Relaxed surfaces of Cu8PbSi3Se12 (P1)

Miller indices refer to the conventional cell with roughly a = 6.8 Å, b = 11.9 Å, c = 6.8 Å, alpha = 90.0°, beta = 108.2°, gamma = 90.0°. A slab's termination, or an adsorbate's site, needn't be the most stable one. Unless it was free, the lattice is the bulk crystal's, which may come from another functional.

A (01-1) slab (16 Cu, 2 Pb, 24 Se and 6 Si atoms), relaxed in r2SCAN with the first 18 atoms held:
48
Lattice="6.7881 0 0 -2.2199 13.5128 0 0 0 25.6645" pbc="T T F"
Se -1.057 11.107 10.904
Se 0.058 4.325 11.105
Cu 0.07 8.959 11.116
Si 1.268 2.284 11.337
Se 2.421 9.329 11.662
Se 3.424 2.61 11.964
Cu 4.661 0.565 12.118
Cu 3.545 7.228 12.133
Se 0.115 0.989 12.801
Se -0.953 7.555 12.864
Cu -1.045 12.336 13.021
Si 0.162 5.593 13.205
Se 2.347 5.889 13.787
Se 1.188 12.963 13.805
Cu 3.414 3.755 14.093
Pb 2.484 10.539 14.157
Se -1.757 10.879 14.75
Se 5.754 4.273 14.812
Se 1.084 4.404 7.015
Se 4.554 2.902 7.78
Pb 4.525 7.183 7.756
Se 3.586 9.991 8.069
Si 2.402 3.28 8.321
Cu 1.669 8.904 8.547
Cu 5.575 1.277 9.085
Se 1.207 1.34 9.214
Cu 1.415 5.348 9.203
Se 0.098 7.458 9.181
Cu 0.099 12.877 9.938
Cu 4.114 3.816 9.991
Se 2.43 12.844 10.036
Se 3.518 6.095 10.064
Si 3.56 10.814 10.196
Cu 0.014 2.062 14.975
Cu -0.902 8.581 15.109
Se 2.305 2.411 15.682
Si 3.508 0.453 15.947
Se 1.304 8.879 15.932
Cu 2.405 6.693 16.099
Cu -1.829 12.586 16.325
Cu 0.039 10.737 16.501
Se 5.645 0.809 16.643
Se 4.624 7.36 16.728
Si 5.733 5.393 16.964
Cu 2.676 4.109 17.302
Se 0.189 12.79 17.572
Se 1.055 5.716 17.767
Se 4.742 3.929 18.296

A (101) slab (24 Cu, 3 Pb, 36 Se and 9 Si atoms), relaxed in r2SCAN with the first 35 atoms held:
72
Lattice="11.0779 0 0 -0.0167 11.8596 0 0 0 26.3809" pbc="T T F"
Se 1.556 5.039 11.035
Se 1.37 1.002 11.179
Cu 8.367 2.858 11.222
Cu 2.817 2.97 11.211
Cu 8.283 7.028 11.157
Se 1.347 8.838 11.238
Se 6.93 9.034 11.223
Cu 2.66 10.842 11.191
Se 6.835 0.915 11.27
Si 2.757 7.041 11.276
Si 8.253 10.872 11.349
Se 7.227 4.92 11.415
Cu 11.06 0.872 13.127
Cu 5.548 4.982 13.082
Se 4.141 6.968 13.108
Se 9.611 2.701 13.208
Se 4.215 2.912 13.193
Cu 0.016 8.995 13.214
Cu 5.507 8.964 13.177
Se 9.597 10.863 13.177
Si 5.495 1.026 13.325
Pb -0.003 4.911 13.325
Se 9.525 7.207 13.26
Se 4.053 10.957 13.267
Se 7.078 5.049 14.983
Se 6.892 1.012 15.126
Cu 2.727 7.038 15.105
Cu 8.182 10.852 15.138
Se 1.279 0.925 15.218
Cu 2.811 2.868 15.169
Cu 8.339 2.98 15.158
Si 8.28 7.051 15.223
Se 6.869 8.848 15.185
Se 1.374 9.044 15.17
Si 2.698 10.882 15.296
Se 1.596 4.941 7.193
Se 1.357 9.169 7.583
Se 1.298 0.778 7.679
Cu 2.148 7 7.999
Cu 2.255 2.937 8.069
Se 4.685 10.976 8.191
Si 2.482 10.816 8.715
Pb 6.134 5.078 8.89
Cu 0.078 5.079 8.983
Se 9.418 6.679 9.099
Se 9.768 2.928 9.263
Se 4.25 3.023 9.291
Cu -0.006 8.239 9.314
Se 4.089 7.169 9.422
Se 9.503 10.971 9.409
Si 10.897 1.019 9.453
Cu 5.162 0.923 9.566
Cu 5.115 9.291 9.729
Se 1.665 4.938 15.364
Cu 4.911 8.679 16.448
Cu 5.055 0.911 16.576
Se 9.796 2.988 17.099
Se 9.592 7.009 17.052
Cu 10.924 9.111 17.125
Se 4.02 10.753 17.127
Se 9.49 11.03 17.146
Si 10.862 0.977 17.193
Se 4.184 2.922 17.207
Cu 0.213 5.096 17.277
Se 3.96 6.745 17.292
Pb 6.114 4.808 17.679
Cu 1.892 10.538 18.271
Si 1.925 6.639 18.358
Cu 2.236 2.874 18.489
Se 1.161 0.835 18.973
Se 1.093 8.531 19.178
Se 1.284 4.807 19.441

A (021) slab (24 Cu, 3 Pb, 36 Se and 9 Si atoms), relaxed in r2SCAN with the first 27 atoms held:
72
Lattice="6.7881 0 0 -2.336 17.4862 0 0 0 27.4046" pbc="T T F"
Cu 4.522 13.791 11.411
Cu 5.642 4.905 11.456
Se 1.076 16.89 11.579
Se 0.085 13.351 11.903
Se 1.194 4.333 12.133
Cu 3.506 9.94 12.082
Cu 4.665 1.311 12.251
Se -1.114 9.175 12.568
Se 0.119 0.752 12.828
Si 2.39 6.212 13.023
Si 1.205 15.074 13.035
Se 3.396 14.519 13.444
Se 4.575 5.72 13.452
Si 1.272 2.486 13.728
Pb 0.148 11.226 13.683
Se 3.428 1.958 14.197
Se 2.695 10.733 14.156
Cu -1.015 7.65 14.348
Cu 4.55 16.412 14.412
Se 1.275 7.02 14.843
Se 0.038 15.711 14.894
Cu 4.578 3.871 14.975
Cu 3.407 12.764 15.15
Se 0.062 3.207 15.652
Cu 3.418 0.171 15.825
Cu 2.298 9.057 15.78
Se -1.148 12.156 15.948
Se 5.651 3.978 7.081
Se 4.541 0.812 7.523
Se 1.373 13.915 7.783
Se 3.209 9.02 8.171
Se 2.393 5.415 8.335
Cu 0.063 5.432 8.371
Cu -0.558 14.644 8.64
Si 5.758 2.39 8.65
Se -0.248 10.707 8.813
Pb 2.245 16.13 9.038
Se 1.136 1.776 9.051
Si 3.383 7.104 9.419
Si 4.459 10.351 9.542
Cu 0.918 12.627 9.729
Cu 2.32 3.634 9.934
Se 5.619 6.723 9.892
Se -2.067 15.627 9.971
Cu -0.487 8.942 10.348
Se 4.571 2.99 10.572
Se 3.241 11.894 10.592
Cu 1.228 0.166 10.786
Se 2.214 7.852 11.352
Se 4.707 8.458 16.319
Se 3.411 17.103 16.372
Cu 1.057 5.295 16.65
Cu -0.063 14.182 16.889
Se 3.48 4.83 16.957
Se 2.284 13.665 17.128
Si 0.093 1.46 17.298
Si -1.037 10.261 17.327
Cu 1.068 7.651 17.588
Se 2.27 1.023 17.788
Se 1.202 9.943 17.776
Cu 3.808 2.762 17.967
Cu 5.622 4.42 18.027
Cu 2.902 11.67 18.136
Si 3.317 15.465 18.178
Cu -1.508 12.683 18.512
Cu 0.423 16.415 18.648
Pb 4.376 6.913 18.728
Se -1.333 14.931 18.845
Se 0.342 5.941 18.912
Se 5.814 2.224 19.098
Se 4.668 10.605 19.297
Se 2.297 16.211 19.958
